Relaxed structures: Fm-3m RbI(100) on F-43m InP(100)

5 cells of RbI(100) on 8 of InP(100), with [031] along [001]; the film is strained by +1.8% and +1.8% in the plane and −0.1% along its normal. The learned potential PET-MAD placed the film on the substrate, for up to three pairs of terminations. DFT then relaxed up to 6 Å on each side of the interface, with the rest of the substrate held and the rest of the film rigid, and the same atoms of each slab alone.

The interface (25 I, 64 In, 64 P and 25 Rb atoms), relaxed in r2SCAN+rVV10:
178
Lattice="8.3241 8.3241 0 -8.3241 8.3241 0 0 0 51.84" pbc="T T F"
In -0.001 0.005 6.51
In -4.163 4.167 6.51
In 4.161 4.167 6.51
In -0.001 8.329 6.51
P 0.001 2.387 6.717
P 0.001 5.946 6.715
P -4.161 6.549 6.717
P 4.163 6.549 6.717
P -4.161 10.108 6.715
P 4.163 10.108 6.715
P 0.001 10.711 6.717
P 0.001 14.27 6.715
In -2.08 6.242 8.27
In 2.078 6.242 8.271
In -6.242 10.404 8.27
In -2.084 10.405 8.271
In 2.082 10.404 8.27
In 6.24 10.405 8.271
In -2.08 14.566 8.27
In 2.078 14.567 8.271
P -2.088 4.161 9.758
P 2.088 4.16 9.759
P -6.25 8.323 9.758
P -2.074 8.322 9.759
P 2.074 8.323 9.758
P 6.25 8.322 9.759
P -2.088 12.485 9.758
P 2.088 12.485 9.759
In 0 0 11.222
In -4.162 4.162 11.222
In 0 4.162 11.222
In 4.162 4.162 11.222
In -4.162 8.324 11.222
In 0 8.324 11.222
In 4.162 8.324 11.222
In 0 12.486 11.222
P 0 2.081 12.693
P -4.162 6.243 12.693
P 0 6.243 12.693
P 4.162 6.243 12.693
P -4.162 10.405 12.693
P 0 10.405 12.693
P 4.162 10.405 12.693
P 0 14.567 12.693
In -2.081 2.081 14.165
In 2.081 2.081 14.165
In -6.243 6.243 14.165
In -2.081 6.243 14.165
In 2.081 6.243 14.165
In 6.243 6.243 14.165
In -2.081 10.405 14.165
In 2.081 10.405 14.165
P -2.081 4.162 15.636
P 2.081 4.162 15.636
P -6.243 8.324 15.636
P -2.081 8.324 15.636
P 2.081 8.324 15.636
P 6.243 8.324 15.636
P -2.081 12.486 15.636
P 2.081 12.486 15.636
In 0 0 17.108
In -4.162 4.162 17.108
In 0 4.162 17.108
In 4.162 4.162 17.108
In -4.162 8.324 17.108
In 0 8.324 17.108
In 4.162 8.324 17.108
In 0 12.486 17.108
P 0 2.081 18.579
P -4.162 6.243 18.579
P 0 6.243 18.579
P 4.162 6.243 18.579
P -4.162 10.405 18.579
P 0 10.405 18.579
P 4.162 10.405 18.579
P 0 14.567 18.579
In -2.081 2.081 20.051
In 2.081 2.081 20.051
In -6.243 6.243 20.051
In -2.081 6.243 20.051
In 2.081 6.243 20.051
In 6.243 6.243 20.051
In -2.081 10.405 20.051
In 2.081 10.405 20.051
P -2.081 4.162 21.522
P 2.081 4.162 21.522
P -6.243 8.324 21.522
P -2.081 8.324 21.522
P 2.081 8.324 21.522
P 6.243 8.324 21.522
P -2.081 12.486 21.522
P 2.081 12.486 21.522
In 0 0 22.994
In -4.162 4.162 22.994
In 0 4.162 22.994
In 4.162 4.162 22.994
In -4.162 8.324 22.994
In 0 8.324 22.994
In 4.162 8.324 22.994
In 0 12.486 22.994
P -0.037 2.093 24.449
P -4.139 6.264 24.441
P 4.178 10.39 24.442
P -0.026 14.552 24.429
P 4.142 6.242 24.474
P 0.04 6.25 24.503
P -4.192 10.403 24.483
P 0.034 10.4 24.484
In 2.071 14.567 25.849
In 2.01 2.113 25.943
In -2.076 6.291 25.94
In 6.23 6.251 25.924
In -2.076 10.4 25.923
In 2.122 6.277 26.038
In 2.149 10.356 25.963
In 6.223 10.393 25.956
P -2.452 4.184 27.425
P -6.629 8.291 27.407
P 6.59 8.292 27.426
P 2.447 12.518 27.389
P -2.3 12.48 27.476
P 2.273 4.135 27.568
P 1.935 8.348 27.591
P -1.867 8.37 27.569
In -4.265 8.338 27.799
In 0.088 12.476 27.824
In -0.116 4.378 27.944
In 4.308 8.268 28.287
Rb -4.157 5.053 30.349
Rb -2.515 10.866 30.438
Rb -0.46 15.852 30.476
I -0.587 5.927 30.693
I 4.347 6.053 30.671
I 5.04 10.024 30.746
Rb 1.628 8.752 30.919
Rb 1.9 3.475 30.963
I -5.065 8.483 31.038
I 0.606 12.335 30.971
I -2.387 10.465 34.227
I -4.093 5.328 34.322
Rb 4.326 5.562 34.33
Rb -0.831 6.953 34.303
Rb 5.853 10.386 34.296
I -0.674 15.509 34.302
I 1.013 3.673 34.417
I 2.424 8.742 34.441
Rb -5.634 8.674 34.492
Rb 0.897 12.138 34.466
Rb 0.922 3.748 38.009
Rb -4.072 5.413 38.009
I 4.252 5.413 38.009
I -0.742 7.078 38.009
I -5.737 8.743 38.009
Rb 2.587 8.743 38.009
Rb -2.407 10.408 38.009
I 5.917 10.408 38.009
I 0.922 12.072 38.009
Rb -0.742 15.402 38.009
I 0.917 3.751 41.664
I -4.077 5.415 41.664
Rb 4.264 5.423 41.671
Rb -0.731 7.088 41.671
I 2.582 8.745 41.664
Rb -5.725 8.752 41.671
I -2.412 10.41 41.664
Rb 5.928 10.417 41.671
Rb 0.934 12.082 41.671
I -0.747 15.404 41.664
Rb 0.925 3.752 45.303
Rb -4.069 5.417 45.303
I 4.254 5.418 45.334
I -0.741 7.082 45.334
I -5.735 8.747 45.334
Rb 2.59 8.747 45.303
Rb -2.404 10.412 45.303
I 5.918 10.412 45.334
I 0.924 12.077 45.334
Rb -0.739 15.406 45.303

The strained slab of Fm-3m RbI(100) alone (25 I and 25 Rb atoms), relaxed in r2SCAN+rVV10:
50
Lattice="8.3241 8.3241 0 -8.3241 8.3241 0 0 0 28" pbc="T T F"
Rb 0.923 3.772 6.722
Rb -4.066 5.427 6.723
I 4.254 5.438 6.668
I -0.739 7.105 6.673
I -5.737 8.764 6.67
Rb 2.596 8.756 6.72
Rb -2.404 10.424 6.721
I 5.925 10.433 6.672
I 0.925 12.093 6.671
Rb -0.735 15.418 6.724
Rb 4.268 5.422 10.341
Rb -0.732 7.088 10.345
Rb -5.727 8.751 10.341
Rb 5.931 10.417 10.345
Rb 0.933 12.074 10.341
I 0.931 3.766 10.353
I -4.066 5.426 10.355
I 2.602 8.758 10.353
I -2.4 10.421 10.356
I -0.733 15.415 10.354
Rb 0.927 3.751 14.007
Rb -4.067 5.416 14.007
I 4.257 5.416 14.007
I -0.737 7.081 14.007
I -5.732 8.745 14.007
Rb 2.592 8.745 14.007
Rb -2.402 10.41 14.007
I 5.922 10.41 14.007
I 0.927 12.075 14.007
Rb -0.738 15.405 14.007
I 0.922 3.753 17.661
I -4.072 5.418 17.661
Rb 4.269 5.426 17.668
Rb -0.726 7.09 17.668
I 2.587 8.748 17.661
Rb -5.72 8.755 17.668
I -2.407 10.412 17.661
Rb 5.933 10.42 17.668
Rb 0.939 12.085 17.668
I -0.742 15.407 17.661
Rb 0.93 3.755 21.3
Rb -4.064 5.42 21.3
I 4.258 5.42 21.331
I -0.736 7.085 21.331
I -5.73 8.75 21.331
Rb 2.595 8.75 21.3
Rb -2.399 10.415 21.3
I 5.923 10.415 21.331
I 0.929 12.079 21.331
Rb -0.735 15.409 21.3

The interface (25 I, 64 In, 64 P and 25 Rb atoms), relaxed in r2SCAN+rVV10:
178
Lattice="8.3241 8.3241 0 -8.3241 8.3241 0 0 0 56" pbc="T T F"
P 0.004 6.188 7.09
P -4.158 10.35 7.09
P 4.166 10.35 7.09
P 0.004 14.512 7.09
In -1.606 6.25 8.912
In 1.602 6.253 8.923
In -5.768 10.411 8.912
In -2.56 10.415 8.923
In 2.556 10.412 8.912
In 5.764 10.415 8.923
In -1.606 14.574 8.912
In 1.603 14.577 8.923
P -2.086 4.17 10.324
P 2.081 4.167 10.32
P -6.248 8.332 10.324
P -2.081 8.329 10.32
P 2.076 8.332 10.324
P 6.243 8.329 10.32
P -2.086 12.494 10.324
P 2.081 12.491 10.32
In -0.003 0.025 11.819
In -0.002 4.137 11.815
In -4.165 4.187 11.819
In 4.159 4.187 11.819
In -4.164 8.3 11.815
In -0.003 8.349 11.819
In 4.16 8.3 11.815
In -0.002 12.461 11.815
P 0 2.081 13.283
P -4.162 6.243 13.283
P 0 6.243 13.283
P 4.162 6.243 13.283
P -4.162 10.405 13.283
P 0 10.405 13.283
P 4.162 10.405 13.283
P 0 14.567 13.283
In -2.081 2.081 14.755
In 2.081 2.081 14.755
In -6.243 6.243 14.755
In -2.081 6.243 14.755
In 2.081 6.243 14.755
In 6.243 6.243 14.755
In -2.081 10.405 14.755
In 2.081 10.405 14.755
P -2.081 4.162 16.226
P 2.081 4.162 16.226
P -6.243 8.324 16.226
P -2.081 8.324 16.226
P 2.081 8.324 16.226
P 6.243 8.324 16.226
P -2.081 12.486 16.226
P 2.081 12.486 16.226
In 0 0 17.698
In -4.162 4.162 17.698
In 0 4.162 17.698
In 4.162 4.162 17.698
In -4.162 8.324 17.698
In 0 8.324 17.698
In 4.162 8.324 17.698
In 0 12.486 17.698
P 0 2.081 19.169
P -4.162 6.243 19.169
P 0 6.243 19.169
P 4.162 6.243 19.169
P -4.162 10.405 19.169
P 0 10.405 19.169
P 4.162 10.405 19.169
P 0 14.567 19.169
In -2.081 2.081 20.641
In 2.081 2.081 20.641
In -6.243 6.243 20.641
In -2.081 6.243 20.641
In 2.081 6.243 20.641
In 6.243 6.243 20.641
In -2.081 10.405 20.641
In 2.081 10.405 20.641
P -2.081 4.162 22.112
P 2.081 4.162 22.112
P -6.243 8.324 22.112
P -2.081 8.324 22.112
P 2.081 8.324 22.112
P 6.243 8.324 22.112
P -2.081 12.486 22.112
P 2.081 12.486 22.112
In 0 0 23.584
In -4.162 4.162 23.584
In 0 4.162 23.584
In 4.162 4.162 23.584
In -4.162 8.324 23.584
In 0 8.324 23.584
In 4.162 8.324 23.584
In 0 12.486 23.584
P 0 2.081 25.055
P -4.162 6.243 25.055
P 0 6.243 25.055
P 4.162 6.243 25.055
P -4.162 10.405 25.055
P 0 10.405 25.055
P 4.162 10.405 25.055
P 0 14.567 25.055
In -2.091 2.099 26.522
In 2.097 2.098 26.541
In -2.066 6.25 26.518
In 2.068 6.226 26.539
In -2.102 10.401 26.534
In 2.098 10.385 26.534
In -2.069 14.542 26.528
In 2.061 14.577 26.542
P -2.037 4.189 28.004
P -2.099 8.313 28.038
P 2.094 8.29 28.034
P 6.247 8.324 27.95
P -6.261 8.358 28.045
P -2.101 12.464 28.038
P 2.089 12.474 27.989
P 2.1 4.165 28.094
In -4.13 4.606 29.392
In -4.18 7.775 29.43
In 4.211 7.947 29.447
In -0.004 8.848 29.408
In 0.011 11.981 29.404
In -0.049 0.414 29.452
In 0.004 3.669 29.488
In 4.183 4.694 29.512
P -0.675 2.034 31.169
P -4.632 6.18 31.205
P 4.706 6.347 31.226
P 0.397 10.406 31.239
I -0.452 5.463 33.85
I -3.84 11.954 34.043
Rb -3.791 3.837 34.138
Rb -2.127 8.733 34.1
Rb 1.121 2.097 34.214
Rb 2.85 7.047 34.181
I 6.107 8.741 34.211
Rb -0.559 13.727 34.165
I -5.566 7.153 34.383
I 1.25 10.438 34.44
Rb -0.515 5.416 37.742
I 1.128 2.098 37.847
I 2.812 7.033 37.829
I -2.169 8.717 37.796
Rb 6.13 8.73 37.835
Rb -3.845 12.027 37.78
I 4.502 12.08 37.813
I -0.541 13.718 37.826
Rb -5.525 7.072 37.913
Rb 1.161 10.396 37.943
Rb 1.144 2.067 41.482
I -0.521 5.397 41.482
I -5.515 7.062 41.482
Rb 2.809 7.062 41.482
Rb -2.186 8.726 41.482
I 6.138 8.726 41.482
I 1.144 10.391 41.482
I -3.85 12.056 41.482
Rb 4.474 12.056 41.482
Rb -0.521 13.721 41.482
I 1.139 2.069 45.137
Rb -0.509 5.406 45.144
Rb -5.503 7.071 45.144
I 2.804 7.064 45.137
I -2.191 8.729 45.137
Rb 6.15 8.736 45.144
Rb 1.156 10.401 45.144
Rb -3.839 12.066 45.144
I 4.469 12.058 45.137
I -0.526 13.723 45.137
Rb 1.147 2.071 48.776
I -0.519 5.401 48.807
I -5.514 7.066 48.807
Rb 2.812 7.066 48.776
Rb -2.183 8.731 48.776
I 6.14 8.731 48.807
I 1.146 10.396 48.807
I -3.849 12.06 48.807
Rb 4.477 12.06 48.776
Rb -0.518 13.725 48.776
